Relaxed structures from a DFT study of gaseous RhOBr; name: bromooxorhodium

They can include metastable forms and fragments. An ion may have rearranged or come apart. Learned potentials proposed many of the starting structures.

The neutral form of RhOBr (1 Br, 1 O and 1 Rh atoms, triplet), relaxed in ωB97X-D3(BJ):
3
pbc="F F F"
Rh 0.081 0.54 0.305
O -1.467 0.261 0.803
Br 1.386 -0.801 -1.108

The cation of RhOBr (1 Br, 1 O and 1 Rh atoms, charge +1, quartet), relaxed in ωB97X-D3(BJ):
3
pbc="F F F"
Rh 0.235 0.225 -0.767
O -1.001 -0.875 -0.65
Br 0.767 0.65 1.417

The anion of RhOBr (1 Br, 1 O and 1 Rh atoms, charge -1, quartet), relaxed in ωB97X-D3(BJ):
3
pbc="F F F"
Rh 0.141 -0.214 0.032
O 1.094 -1.651 0.243
Br -1.235 1.865 -0.275
